Relaxed structures from a DFT study of an O vacancy near the interface of amorphous SiO2 on amorphous InGaZnO4

They can include metastable forms and reference structures, such as a clean host or a free molecule. Learned potentials proposed many of the starting structures, and made any amorphous part.

A periodic cell (Ga20In20O149Si35Zn20, charge +1, net moment 1 μB), relaxed in r2SCAN:
244
Lattice="11 0 0 0 11 0 0 0 26.3236" pbc="T T T"
O 4.737 10.335 0.023
Si 9.283 10.117 0.098
O 7.589 10.014 0.162
O 6.666 1.926 0.295
O 9.721 0.596 0.404
O 4.595 3.799 0.502
O 1.539 7.513 0.539
Zn 8.812 2.193 0.608
Zn 0.442 5.823 0.626
Ga 6.244 0.202 0.722
O 2.136 2.539 0.734
O 2.092 10.473 0.816
In 5.389 5.839 0.936
O 9.541 6.05 1.038
O 6.675 7.476 1.115
O 9.976 9.078 1.16
In 8.642 7.609 1.944
Ga 0.907 8.755 1.93
Zn 2.954 3.923 2.005
In 1.884 1.038 2.216
O 9.007 3.273 2.176
O 1.04 4.765 2.211
O 6.045 10.827 2.48
O 4.289 5.424 2.667
Zn 4.611 9.415 2.737
O 2.692 8.491 2.843
Ga 10.655 3.645 2.872
O 5.986 2.877 3.131
O 10.922 7.514 3.093
O 0.722 10.282 3.141
O 0.41 2.042 3.31
O 3.503 10.963 3.329
O 3.117 2.567 3.444
Zn 7.845 2.526 3.504
Zn 3.643 7.019 3.75
O 8.146 8.587 3.698
Ga 5.551 4.539 3.787
O 7.01 5.66 3.912
Zn 0.762 5.943 3.942
Zn 7.39 10.328 3.874
In 5.028 1.245 4.007
O 8.546 0.857 4.241
O 5.126 8.232 4.248
Ga 2.233 9.884 4.17
O 10.332 4.557 4.505
In 10.633 0.641 4.667
In 9.944 8.216 4.822
O 2.406 6.156 4.929
Zn 6.819 7.428 4.891
Ga 2.559 2.242 5.187
O 6.132 10.906 5.269
O 1.753 0.589 5.389
O 4.762 4.612 5.447
In 8.375 4.971 5.409
O 7.278 3.167 5.553
O 2.654 9.033 5.71
O 10.606 9.868 5.779
O 4.268 1.93 5.916
O 8.583 6.989 5.869
Zn 5.017 9.329 5.969
O 0.191 7.018 6.104
O 10.11 1.891 6.313
O 1.861 3.592 6.269
Zn 10.868 3.685 6.336
Ga 3.151 5.009 6.283
In 7.929 1.267 6.37
Ga 1.891 7.555 6.523
Ga 5.62 3.519 6.732
O 6.206 7.95 6.931
O 9.452 4.793 7.294
In 1.994 10.509 7.256
O 3.022 6.416 7.439
O 8.173 10.502 7.434
Ga 10.014 6.639 7.523
O 6.141 1.845 7.612
O 6.606 4.917 7.641
O 4.246 10.158 7.574
Ga 4.516 0.976 7.664
Zn 10.043 9.85 7.654
O 4.005 3.931 7.902
Ga 7.52 8.833 7.868
O 2.754 1.286 8.182
O 1.575 8.635 8.184
Zn 10.372 1.682 8.345
O 9.221 8.139 8.291
O 8.495 2.229 8.449
Zn 5.67 6.609 8.357
O 0.325 0.018 8.467
Ga 2.406 3.051 8.46
Ga 7.965 4.036 8.603
O 0.569 3.266 8.747
O 0.37 6.167 8.787
Ga 6.828 1.471 9.413
In 2.299 6.967 9.402
O 4.366 7.626 9.487
O 6.848 9.096 9.58
O 5.044 0.718 9.685
Ga 10.785 4.682 9.667
In 4.768 9.611 9.729
Zn 4.849 4.116 9.842
O 6.631 3.304 9.927
O 8.951 4.901 9.928
Zn 0.947 9.647 9.982
O 3.148 3.037 10.248
O 6.29 6.095 10.418
O 3.486 5.562 10.583
O 2.861 10.12 10.733
O 7.69 0.698 10.85
O 10.328 10.321 10.841
In 8.378 9.618 10.873
In 3.17 1.126 10.979
O 1.41 7.999 11.097
Ga 7.936 5.848 11.214
O 0.547 4.97 11.329
Ga 4.791 6.729 11.312
O 9.789 2.523 11.408
Zn 2.375 4.265 11.531
O 8.982 7.296 11.652
Ga 10.592 0.896 11.796
In 7.757 2.67 11.8
O 1.291 1.597 11.955
O 4.778 8.493 12.037
In 0.158 6.899 12.347
O 5.736 2.508 12.37
Zn 10.587 3.831 12.617
O 7.633 4.649 12.586
In 2.714 8.92 12.716
O 7.584 9.471 12.796
O 3.625 1.112 13.064
O 4.594 5.711 13.073
O 9.943 0.061 13.383
O 2.211 6.853 13.411
O 2.474 4.154 13.46
Zn 8.529 7.902 13.533
Ga 5.778 9.192 13.514
Si 5.129 1.535 13.554
O 5.948 0.127 13.669
Zn 7.926 0.214 13.654
O 10.261 5.496 13.653
O 10.422 8.392 13.675
O 1.391 10.165 13.737
In 5.986 4.217 13.896
Si 3.144 5.606 13.892
In 1.912 2.019 13.98
O 8.232 2.104 13.996
Si 10.853 9.89 14.11
O 10.875 2.681 14.152
O 6.684 7.766 14.41
O 4.096 9.193 14.501
O 5.121 2.531 14.805
Si 9.474 2.545 14.969
Si 9.786 5.447 15.196
O 8.689 6.644 15.432
O 9.105 4.023 15.54
O 6.377 5.303 15.54
O 3.477 5.588 15.485
Si 7.037 6.729 15.625
O 10.392 10.03 15.674
O 2.142 2.001 15.966
O 0.074 5.662 16.142
Si 4.06 9.665 16.063
O 9.709 1.542 16.215
O 5.369 10.589 16.275
O 7.9 10.728 16.428
O 2.742 10.48 16.495
Si 9.503 10.989 16.611
Si 3.647 5.08 17.01
Si 2.469 0.965 17.122
O 6.676 7.396 17.056
O 4.237 8.437 17.088
Si 6.532 0.136 17.221
O 4.484 3.723 17.159
O 6.345 1.735 17.431
O 2.151 4.873 17.62
Si 0.63 5.422 17.623
Si 5.277 7.483 17.866
O 3.783 1.373 18.018
Si 4.983 2.442 17.953
O 4.468 6.094 17.984
O 9.903 10.714 18.143
O 1.264 0.895 18.201
O 10.668 4.395 18.436
O 0.589 6.872 18.359
O 6.489 10.476 18.703
Si 10.93 0.595 19.028
O 5.728 8.041 19.336
O 10.118 1.956 19.387
O 5.362 2.935 19.508
O 2.614 8.158 19.566
Si 10.412 3.489 19.739
Si 1.278 7.259 19.748
Si 5.883 9.572 19.882
O 4.373 9.963 20.351
O 0.292 10.792 20.368
O 1.766 5.882 20.454
O 9.195 4.115 20.64
O 0.726 3.474 20.678
Si 4.797 3.766 20.721
O 0.273 8.13 20.68
O 5.308 5.27 20.908
Si 3.346 8.829 20.853
O 3.233 3.656 20.951
Si 1.838 4.473 21.204
O 6.753 9.755 21.229
Si 0.63 9.578 21.356
O 4.035 7.61 21.701
O 2.208 9.545 21.748
Si 4.976 6.373 22.09
Si 8.878 4.045 22.215
O 7.538 3.124 22.421
O 6.416 6.938 22.483
O 6.04 0.897 22.701
O 10.809 9.802 22.708
Si 6.75 10.389 22.729
O 1.74 4.793 22.774
O 8.807 8.128 22.802
O 8.567 5.486 22.905
Si 6.206 2.451 22.974
O 10.141 3.445 23.006
O 8.316 10.696 23.07
Si 7.842 6.916 23.208
O 4.28 5.475 23.27
Si 9.397 9.532 23.395
O 6.071 9.457 23.83
Si 2.829 5.07 23.93
O 5.728 2.95 24.413
Si 10.526 3.463 24.594
O 0.68 2.363 24.844
O 2.919 3.681 24.759
O 2.36 6.37 24.764
O 7.604 6.945 24.817
O 9.642 9.464 24.977
O 2.952 0.944 25.114
O 2.805 9.11 25.079
O 10.87 4.947 25.197
O 9.071 3.203 25.307
Si 2.194 2.374 25.447
In 6.188 8.498 25.636
In 8.692 5.307 25.692
Si 2.742 7.613 25.738
Si 3.129 10.502 25.897
Si 5.895 3.26 26.04
O 6.826 4.593 26.238
O 4.308 7.326 26.186

A periodic cell (Ga20In20O149Si35Zn20, charge +2), relaxed in r2SCAN:
244
Lattice="11 0 0 0 11 0 0 0 26.3236" pbc="T T T"
O 4.806 10.316 0.029
Si 9.388 10.216 0.107
O 7.039 4.537 0.329
O 7.709 9.989 0.265
O 9.81 0.711 0.39
O 4.687 3.781 0.407
O 6.821 1.898 0.525
O 1.635 7.53 0.519
O 2.08 2.525 0.64
Ga 6.338 0.164 0.79
Zn 8.972 2.315 0.761
O 9.612 6.323 0.835
O 2.138 10.417 0.811
In 5.415 5.816 0.949
O 6.593 7.544 1.163
O 10.114 9.197 1.172
Zn 0.43 6.2 1.345
In 8.584 7.825 1.767
Ga 1.104 8.891 1.856
Zn 2.98 3.893 1.955
In 1.944 1.055 2.197
O 9.066 3.376 2.317
O 1.119 4.734 2.371
O 6.103 10.766 2.532
O 4.316 5.386 2.663
O 2.824 8.509 2.836
Zn 4.686 9.387 2.762
Ga 10.735 3.623 3.005
O 0.149 7.459 3.017
O 0.821 10.291 3.149
O 6.014 2.851 3.16
O 0.449 1.992 3.324
O 3.561 10.982 3.315
O 3.137 2.567 3.421
Zn 7.874 2.528 3.56
O 8.239 8.585 3.644
Ga 5.576 4.516 3.802
Zn 3.725 7.011 3.752
Zn 7.457 10.306 3.931
In 5.09 1.212 4.04
O 7.034 5.626 3.954
Zn 0.833 5.898 4.194
Ga 2.319 9.906 4.191
O 8.598 0.85 4.253
O 5.211 8.214 4.282
O 10.405 4.528 4.622
In 10.679 0.616 4.699
In 10.044 8.17 4.705
Zn 6.897 7.407 4.886
O 2.544 6.171 4.991
Ga 2.603 2.242 5.177
O 6.197 10.89 5.315
O 1.804 0.581 5.41
In 8.41 4.95 5.436
O 4.808 4.561 5.467
O 7.329 3.138 5.581
O 2.748 9.034 5.716
O 10.662 9.805 5.729
O 8.683 6.985 5.812
O 4.295 1.895 5.925
Zn 5.074 9.302 6.004
O 0.285 6.993 6.056
O 1.917 3.585 6.284
Ga 3.234 4.99 6.343
In 7.967 1.244 6.401
O 10.144 1.849 6.352
Zn 10.91 3.639 6.462
Ga 1.989 7.548 6.53
Ga 5.687 3.507 6.756
O 6.275 7.93 6.947
O 9.469 4.794 7.324
In 2.06 10.501 7.272
O 8.255 10.481 7.434
O 3.1 6.41 7.485
Ga 10.068 6.635 7.478
O 6.18 1.838 7.642
Zn 10.113 9.795 7.605
O 4.293 10.159 7.6
Ga 4.553 0.98 7.681
O 6.648 4.913 7.655
O 4.048 3.901 7.92
Ga 7.579 8.83 7.88
O 2.792 1.276 8.24
O 1.605 8.617 8.152
O 9.273 8.11 8.274
Zn 10.377 1.63 8.387
Zn 5.71 6.629 8.382
O 8.521 2.223 8.499
Ga 2.421 3.05 8.46
O 0.362 10.986 8.461
Ga 7.997 4.041 8.638
O 0.571 3.259 8.708
O 0.416 6.147 8.747
In 2.316 6.966 9.415
Ga 6.857 1.482 9.468
O 4.378 7.661 9.51
O 6.872 9.114 9.575
O 5.072 0.731 9.716
Ga 10.814 4.685 9.661
Zn 4.862 4.125 9.846
In 4.797 9.634 9.757
O 6.65 3.322 9.954
O 8.983 4.909 9.963
Zn 0.928 9.648 9.957
O 3.126 3.065 10.263
O 6.325 6.154 10.401
O 3.542 5.574 10.582
O 2.848 10.124 10.729
O 10.285 10.29 10.807
O 7.712 0.704 10.922
In 3.155 1.139 10.921
In 8.355 9.578 10.922
O 1.378 8.027 11.064
Ga 7.947 5.859 11.226
O 0.616 4.979 11.298
Ga 4.82 6.789 11.294
O 9.803 2.543 11.406
Zn 2.462 4.298 11.597
Ga 10.507 0.869 11.733
O 8.97 7.325 11.675
In 7.775 2.709 11.841
O 1.245 1.475 11.912
O 4.777 8.562 12.046
O 5.714 2.472 12.346
In 0.148 6.91 12.313
Zn 10.783 3.765 12.601
O 7.554 4.681 12.594
In 2.697 9.003 12.686
O 7.56 9.444 12.853
O 3.611 1.031 13.014
O 4.615 5.852 13.067
O 9.916 0.04 13.372
O 2.194 7.006 13.376
Si 5.093 1.505 13.532
O 2.501 4.323 13.5
O 10.248 5.455 13.547
Zn 7.894 0.221 13.643
Zn 8.515 7.899 13.575
Ga 5.734 9.2 13.567
O 5.923 0.112 13.733
O 10.44 8.388 13.704
In 5.871 4.21 13.829
Si 3.143 5.772 13.848
O 1.351 10.237 13.845
In 1.753 1.486 13.977
O 8.242 2.098 13.982
O 10.913 2.617 14.144
Si 10.788 9.891 14.163
O 6.581 7.799 14.51
O 4.026 9.2 14.553
O 5.088 2.507 14.77
Si 9.495 2.53 14.944
Si 9.761 5.441 15.079
O 8.614 6.605 15.28
O 9.143 4.019 15.496
O 6.305 5.242 15.506
O 3.483 5.894 15.462
Si 6.977 6.662 15.591
O 10.304 10.035 15.719
O 2.07 1.735 15.927
O 0.02 5.802 16.014
Si 4.032 9.542 16.145
O 9.708 1.557 16.215
O 5.338 10.458 16.396
O 7.855 10.796 16.496
Si 9.459 0.032 16.676
O 2.741 10.305 16.732
O 4.192 3.714 16.833
Si 3.499 5.131 16.851
O 6.724 7.186 17.117
O 4.253 8.193 17.057
Si 2.427 0.851 17.194
Si 6.47 0.19 17.258
O 6.217 1.794 17.353
O 2.054 5.114 17.533
Si 0.511 5.634 17.52
Si 4.849 2.562 17.766
Si 5.361 7.423 17.915
O 3.731 1.432 17.998
O 4.522 5.898 18.165
O 0.468 7.094 18.211
O 9.871 10.811 18.218
O 1.248 0.872 18.296
O 10.589 4.598 18.346
O 6.48 10.592 18.767
Si 10.86 0.764 19.088
O 5.172 3.445 19.127
O 10.057 2.164 19.25
O 5.794 8.079 19.317
Si 4.566 4.845 19.596
O 2.542 7.932 19.636
Si 10.421 3.67 19.655
Si 0.982 7.468 19.682
Si 5.814 9.639 19.867
O 3.077 4.747 20.133
O 4.241 9.903 20.125
O 0.09 8.633 20.333
O 0.815 3.568 20.479
O 0.165 0.203 20.576
O 0.89 6.162 20.632
O 9.301 4.332 20.651
O 5.415 5.598 20.705
Si 3.287 8.792 20.801
Si 1.698 4.811 20.967
Si 0.596 9.835 21.303
O 6.533 9.831 21.277
O 2.177 9.639 21.596
O 4.066 7.707 21.752
Si 5.039 6.443 22.053
Si 8.939 4.083 22.194
O 7.652 3.113 22.314
O 1.943 4.784 22.542
O 6.5 6.962 22.47
O 10.959 9.724 22.764
Si 6.855 10.353 22.774
O 8.471 10.466 22.8
O 10.206 3.461 23
O 9.002 7.951 22.963
O 6.418 0.895 23.096
O 8.588 5.416 23.101
O 4.373 5.471 23.196
Si 7.862 6.879 23.287
Si 9.529 9.431 23.397
Si 7.29 2.159 23.578
Si 2.909 5.007 23.801
O 6.251 9.359 23.863
O 8.743 1.772 24.279
Si 10.148 2.649 24.406
O 6.359 3.034 24.601
O 2.816 3.6 24.629
O 0.623 2.044 24.698
O 2.365 6.277 24.686
O 7.511 6.897 24.882
O 9.701 9.566 24.983
O 2.973 0.876 25.107
O 2.89 9.05 25.058
Si 2.125 2.282 25.345
O 9.788 3.627 25.676
In 8.669 5.34 25.692
Si 2.778 7.521 25.662
In 6.13 8.5 25.666
Si 3.186 10.447 25.879
O 4.341 7.216 26.098
Si 6.115 3.243 26.202

A periodic cell (Ga20In20O149Si35Zn20, charge +1, net moment 1 μB), relaxed in r2SCAN:
244
Lattice="11 0 0 0 11 0 0 0 26.3236" pbc="T T T"
O 6.968 4.566 0.139
Si 9.364 10.114 0.117
O 4.793 10.297 0.109
O 7.673 10.006 0.216
O 9.83 0.581 0.446
O 6.759 1.925 0.524
O 1.643 7.444 0.49
Zn 8.892 2.168 0.615
O 4.674 3.82 0.59
Zn 0.535 5.78 0.617
O 2.255 2.498 0.724
Ga 6.319 0.175 0.777
O 2.125 10.403 0.811
In 5.486 5.844 1.021
O 9.637 6.037 1.036
O 6.742 7.501 1.195
O 10.079 9.056 1.15
In 8.742 7.598 1.941
Ga 0.999 8.745 1.879
Zn 3.055 3.892 1.997
In 1.935 1.008 2.198
O 9.1 3.243 2.197
O 1.124 4.73 2.221
O 6.095 10.788 2.533
O 4.35 5.423 2.726
Zn 4.654 9.389 2.712
O 2.754 8.466 2.834
Ga 10.738 3.622 2.89
O 0.007 7.504 3.086
O 0.776 10.263 3.142
O 6.04 2.855 3.192
O 0.504 2.027 3.348
O 3.543 10.942 3.333
O 3.191 2.548 3.456
Zn 7.9 2.491 3.473
O 8.222 8.561 3.707
Ga 5.597 4.516 3.829
Zn 3.703 7.01 3.776
O 7.058 5.636 3.934
Zn 0.841 5.926 3.909
Zn 7.445 10.293 3.897
In 5.071 1.213 4.028
O 8.594 0.838 4.245
Ga 2.28 9.854 4.163
O 5.181 8.233 4.262
O 10.405 4.544 4.521
In 10.678 0.618 4.67
In 10.015 8.185 4.817
Zn 6.876 7.41 4.883
O 2.453 6.146 4.951
Ga 2.593 2.221 5.176
O 6.2 10.9 5.309
O 1.792 0.57 5.412
In 8.441 4.942 5.398
O 4.807 4.592 5.486
O 7.32 3.161 5.605
O 2.695 9.01 5.71
O 10.632 9.85 5.788
O 4.29 1.895 5.939
O 8.639 6.963 5.882
Zn 5.062 9.316 5.973
O 0.232 6.998 6.124
O 10.134 1.875 6.317
O 1.907 3.56 6.294
Zn 10.909 3.666 6.347
Ga 3.19 4.985 6.298
In 7.947 1.24 6.37
Ga 1.935 7.529 6.521
Ga 5.676 3.509 6.763
O 6.241 7.931 6.932
O 9.477 4.766 7.314
In 2.037 10.493 7.257
O 3.049 6.387 7.46
Ga 10.029 6.624 7.521
O 8.204 10.499 7.474
O 6.179 1.833 7.648
O 4.278 10.15 7.575
Ga 4.554 0.97 7.668
O 6.626 4.905 7.695
Zn 10.07 9.834 7.658
O 4.04 3.902 7.926
Ga 7.55 8.821 7.862
O 1.609 8.618 8.179
O 2.799 1.259 8.265
Zn 10.401 1.663 8.328
O 9.243 8.125 8.309
Zn 5.696 6.606 8.364
O 0.363 0.006 8.466
O 8.528 2.198 8.497
Ga 2.427 3.042 8.457
Ga 8.001 4.012 8.616
O 0.59 3.248 8.744
O 0.374 6.154 8.805
In 2.302 6.944 9.406
Ga 6.881 1.439 9.459
O 4.371 7.623 9.49
O 6.847 9.063 9.569
O 5.093 0.689 9.71
Ga 10.805 4.656 9.677
In 4.78 9.601 9.72
Zn 4.875 4.108 9.834
Zn 0.936 9.618 9.938
O 6.661 3.282 9.955
O 8.969 4.884 9.957
O 3.147 3.049 10.27
O 6.297 6.104 10.417
O 3.51 5.561 10.587
O 2.851 10.093 10.715
O 10.281 10.242 10.777
O 7.733 0.666 10.941
In 3.155 1.109 10.88
In 8.365 9.495 10.882
O 1.376 8.003 11.079
Ga 7.929 5.826 11.219
O 0.598 4.948 11.322
Ga 4.796 6.757 11.294
O 9.803 2.534 11.405
Zn 2.451 4.266 11.594
Ga 10.488 0.841 11.678
O 8.965 7.283 11.669
In 7.772 2.708 11.818
O 1.234 1.429 11.873
O 4.754 8.516 12.045
O 5.715 2.453 12.343
In 0.145 6.876 12.319
Zn 10.771 3.744 12.628
O 7.558 4.665 12.607
In 2.682 8.972 12.674
O 7.538 9.389 12.806
O 3.607 1.01 12.982
O 4.591 5.808 13.079
O 9.902 0.013 13.324
O 2.178 6.976 13.39
Zn 7.877 0.208 13.48
Si 5.086 1.475 13.515
O 2.47 4.288 13.5
Ga 5.724 9.17 13.548
O 10.264 5.436 13.596
Zn 8.496 7.863 13.571
O 5.917 0.079 13.701
O 10.416 8.361 13.687
In 5.864 4.175 13.829
O 1.33 10.208 13.832
In 1.739 1.452 13.931
Si 3.118 5.733 13.856
O 8.223 2.064 13.957
Si 10.761 9.869 14.133
O 10.893 2.571 14.151
O 6.572 7.78 14.511
O 4.019 9.187 14.538
O 5.086 2.465 14.764
Si 9.465 2.486 14.933
Si 9.739 5.407 15.115
O 8.59 6.573 15.297
O 9.114 3.975 15.491
O 6.28 5.221 15.503
O 3.434 5.854 15.476
Si 6.951 6.639 15.596
O 10.262 10.009 15.683
O 2.148 1.743 15.855
O 10.958 5.761 16.105
Si 4.02 9.526 16.13
O 9.66 1.515 16.209
O 5.33 10.428 16.404
O 7.837 10.731 16.579
O 2.728 10.301 16.699
Si 9.438 10.987 16.676
O 4.198 3.693 16.828
Si 3.46 5.088 16.862
O 4.204 8.171 17.039
Si 2.446 0.86 17.135
O 6.674 7.162 17.12
Si 6.445 0.158 17.295
O 6.22 1.771 17.364
O 2.018 5.028 17.551
Si 0.479 5.567 17.598
Si 4.853 2.546 17.768
Si 5.305 7.403 17.91
O 3.736 1.411 17.98
O 1.238 0.927 18.192
O 4.468 5.877 18.169
O 9.918 10.753 18.197
O 0.475 7.018 18.309
O 10.556 4.55 18.443
O 6.395 10.589 18.813
Si 10.904 0.726 19.044
O 5.157 3.433 19.129
O 10.072 2.094 19.267
O 5.719 8.07 19.309
Si 4.548 4.83 19.609
Si 10.395 3.589 19.737
O 2.523 7.913 19.713
Si 0.973 7.411 19.782
Si 5.771 9.607 19.915
O 3.07 4.71 20.174
O 4.212 9.887 20.25
O 0.06 8.567 20.419
O 0.307 0.146 20.49
O 0.801 3.528 20.549
O 9.22 4.142 20.721
O 5.43 5.606 20.675
O 0.91 6.119 20.753
Si 3.264 8.752 20.898
Si 1.708 4.75 21.051
O 6.571 9.721 21.293
Si 0.576 9.81 21.334
O 2.129 9.539 21.724
O 4.076 7.662 21.801
Si 5.093 6.424 22.053
Si 8.922 3.977 22.301
O 7.633 3.027 22.539
O 6.537 6.956 22.477
O 2.02 4.68 22.617
O 10.813 9.89 22.728
Si 6.697 10.339 22.797
O 6.098 0.865 22.875
O 8.958 8.023 22.863
O 10.271 3.446 23.017
O 8.608 5.406 23.046
O 8.3 10.558 23.016
O 4.473 5.412 23.168
Si 7.921 6.867 23.267
Si 9.431 9.485 23.408
Si 6.929 2.049 23.649
Si 3.031 4.998 23.832
O 6.076 9.364 23.897
O 5.912 2.934 24.601
Si 10.653 3.456 24.602
O 3.053 3.64 24.727
O 2.54 6.314 24.657
O 0.798 2.347 24.848
O 7.645 6.918 24.873
O 9.683 9.468 24.988
O 3.036 0.883 25.129
O 2.916 9.056 25.077
O 10.995 4.939 25.199
O 9.197 3.198 25.332
Si 2.32 2.343 25.428
In 8.77 5.277 25.701
Si 2.851 7.535 25.691
In 6.255 8.464 25.698
Si 3.2 10.444 25.911
Si 6.009 3.255 26.201
O 4.4 7.27 26.204

A periodic cell (Ga20In20O149Si35Zn20), relaxed in r2SCAN:
244
Lattice="11 0 0 0 11 0 0 0 26.3236" pbc="T T T"
O 4.776 10.321 0.036
Si 9.345 10.077 0.122
O 6.941 4.553 0.222
O 7.655 10.017 0.157
O 9.832 0.56 0.329
O 6.751 1.874 0.381
O 1.6 7.445 0.473
Zn 8.92 2.141 0.603
O 4.617 3.765 0.555
O 2.168 2.51 0.696
Zn 0.521 5.778 0.661
Ga 6.29 0.146 0.778
O 2.119 10.432 0.794
In 5.432 5.874 1.072
O 9.64 6.02 1.093
O 6.744 7.496 1.183
O 10.028 9.054 1.196
Ga 0.951 8.718 1.934
Zn 2.999 3.89 2.017
In 8.721 7.562 2.036
O 9.083 3.234 2.147
In 1.923 1.003 2.208
O 1.105 4.726 2.24
O 6.093 10.778 2.526
O 4.295 5.38 2.739
Zn 4.652 9.361 2.738
O 2.697 8.445 2.841
Ga 10.71 3.615 2.897
O 6.038 2.859 3.147
O 10.957 7.493 3.126
O 0.761 10.266 3.145
O 0.467 2.013 3.338
O 3.541 10.918 3.323
O 3.17 2.523 3.443
Zn 7.898 2.492 3.482
Ga 5.598 4.513 3.832
Zn 3.665 6.993 3.776
O 8.193 8.553 3.791
O 7.055 5.648 3.95
Zn 7.428 10.293 3.931
In 5.062 1.216 4.014
Zn 0.8 5.915 3.955
O 8.59 0.836 4.245
Ga 2.266 9.851 4.174
O 5.147 8.204 4.262
O 10.375 4.527 4.531
In 10.669 0.606 4.693
Zn 6.842 7.401 4.926
In 9.995 8.188 4.888
O 2.427 6.144 4.974
Ga 2.59 2.227 5.181
O 6.159 10.9 5.311
O 1.799 0.575 5.407
In 8.419 4.946 5.439
O 4.8 4.591 5.489
O 7.295 3.146 5.604
O 2.712 9.007 5.721
O 10.743 9.829 5.824
O 4.294 1.911 5.939
O 8.632 6.965 5.988
Zn 5.019 9.306 5.967
O 0.223 6.977 6.171
O 10.117 1.862 6.341
O 1.897 3.556 6.307
Ga 3.183 4.982 6.306
In 7.924 1.231 6.38
Zn 10.894 3.652 6.355
Ga 1.933 7.527 6.532
Ga 5.664 3.493 6.764
O 6.208 7.913 6.924
O 8.246 10.427 7.343
In 2.021 10.491 7.255
O 9.468 4.738 7.359
O 3.058 6.385 7.472
Ga 10.011 6.618 7.572
O 4.276 10.15 7.594
Ga 4.551 0.966 7.653
O 6.172 1.819 7.685
O 6.622 4.881 7.711
Zn 10.089 9.813 7.674
Ga 7.548 8.797 7.821
O 4.032 3.895 7.934
O 1.619 8.61 8.197
O 2.808 1.249 8.277
Zn 10.39 1.649 8.344
Zn 5.674 6.585 8.343
O 9.229 8.126 8.408
O 0.367 0.002 8.491
O 8.509 2.153 8.546
Ga 2.421 3.029 8.466
Ga 8.005 3.988 8.628
O 0.587 3.226 8.762
O 0.362 6.149 8.853
In 2.312 6.924 9.415
Ga 6.867 1.428 9.529
O 4.379 7.617 9.503
O 6.852 9.144 9.518
Ga 10.813 4.628 9.7
In 4.78 9.602 9.707
O 5.1 0.689 9.772
Zn 4.867 4.096 9.823
Zn 0.967 9.609 9.939
O 6.655 3.288 9.986
O 8.973 4.83 10.004
O 3.147 3.041 10.284
O 6.346 6.161 10.421
O 3.55 5.55 10.61
O 2.861 10.089 10.737
In 8.436 9.342 10.801
O 10.302 10.209 10.787
In 3.177 1.104 10.9
O 7.764 0.688 11.04
O 1.402 7.99 11.093
Ga 7.95 5.83 11.226
O 0.64 4.929 11.336
Ga 4.827 6.766 11.288
O 9.842 2.53 11.405
Zn 2.492 4.259 11.62
Ga 10.5 0.822 11.657
O 9.02 7.268 11.659
In 7.813 2.78 11.816
O 1.249 1.403 11.893
O 4.762 8.51 12.064
In 0.175 6.854 12.316
O 5.744 2.483 12.393
Zn 10.832 3.708 12.627
O 7.565 4.709 12.647
In 2.698 8.966 12.666
O 7.534 9.337 12.717
O 3.632 1.029 13.019
O 4.628 5.829 13.105
Zn 7.875 0.237 13.178
O 9.918 0.006 13.316
O 2.194 6.983 13.414
Si 5.12 1.478 13.546
O 2.517 4.302 13.533
Ga 5.76 9.175 13.531
O 10.272 5.408 13.574
Zn 8.515 7.881 13.561
O 5.956 0.078 13.685
O 10.43 8.346 13.688
In 1.749 1.412 13.946
O 8.25 2.058 13.926
In 5.874 4.18 13.854
Si 3.153 5.754 13.864
O 1.345 10.189 13.859
Si 10.766 9.859 14.121
O 10.926 2.56 14.171
O 6.63 7.828 14.565
O 4.059 9.185 14.556
O 5.128 2.449 14.816
Si 9.477 2.463 14.914
Si 9.761 5.383 15.092
O 8.625 6.553 15.31
O 9.143 3.956 15.496
O 6.284 5.252 15.53
O 3.47 5.903 15.491
Si 6.995 6.653 15.615
O 10.265 9.984 15.675
O 2.139 1.723 15.885
O 0.01 5.755 16.05
Si 4.069 9.536 16.133
O 9.663 1.498 16.201
O 5.35 10.479 16.408
O 7.859 10.708 16.645
O 2.772 10.289 16.727
Si 9.455 10.97 16.662
O 4.218 3.727 16.846
Si 3.504 5.134 16.866
O 4.287 8.2 17.072
Si 2.488 0.847 17.15
O 6.749 7.163 17.161
Si 6.469 0.184 17.305
O 6.27 1.802 17.384
Si 0.514 5.599 17.547
O 2.065 5.097 17.568
Si 4.89 2.567 17.756
Si 5.381 7.426 17.938
O 3.783 1.426 17.975
O 4.522 5.905 18.192
O 9.977 10.727 18.176
O 1.322 0.884 18.262
O 0.457 7.05 18.264
O 10.601 4.556 18.372
O 6.376 10.632 18.835
Si 10.939 0.704 19.03
O 5.188 3.444 19.136
O 10.117 2.087 19.194
O 5.78 8.095 19.35
Si 10.443 3.583 19.645
Si 4.58 4.846 19.605
Si 0.964 7.436 19.734
O 2.509 7.96 19.673
Si 5.797 9.637 19.941
O 3.102 4.727 20.175
O 4.239 9.883 20.306
O 0.045 8.571 20.405
O 0.26 0.154 20.513
O 0.826 3.539 20.494
O 9.239 4.125 20.604
O 5.456 5.595 20.701
O 0.916 6.13 20.688
Si 3.245 8.755 20.891
Si 1.716 4.769 21.011
Si 0.552 9.809 21.333
O 6.622 9.838 21.306
O 2.11 9.55 21.708
O 4.013 7.626 21.781
Si 5.054 6.418 22.064
Si 8.968 4.056 22.182
O 7.661 3.056 22.424
O 6.462 7.006 22.518
O 1.981 4.706 22.583
O 10.798 9.871 22.732
O 8.574 5.476 22.817
O 8.862 8.094 22.829
Si 6.75 10.349 22.841
O 6.149 0.914 22.98
O 10.251 3.485 22.953
O 8.324 10.64 23.128
O 4.435 5.378 23.153
Si 7.887 6.883 23.242
Si 6.699 2.317 23.417
Si 9.428 9.49 23.447
Si 2.974 5.005 23.823
O 6.069 9.392 23.892
O 5.975 3.07 24.577
Si 10.567 3.425 24.564
O 2.487 6.33 24.623
O 2.994 3.63 24.684
O 0.736 2.337 24.788
O 7.659 6.843 24.843
O 9.696 9.378 25.011
O 2.991 0.897 25.085
O 2.875 9.065 25.057
O 9.069 3.111 25.196
O 10.889 4.881 25.222
Si 2.25 2.339 25.412
Si 2.807 7.546 25.682
In 6.229 8.447 25.707
In 8.742 5.248 25.802
Si 3.172 10.46 25.892
O 4.359 7.259 26.169
Si 5.995 3.26 26.265
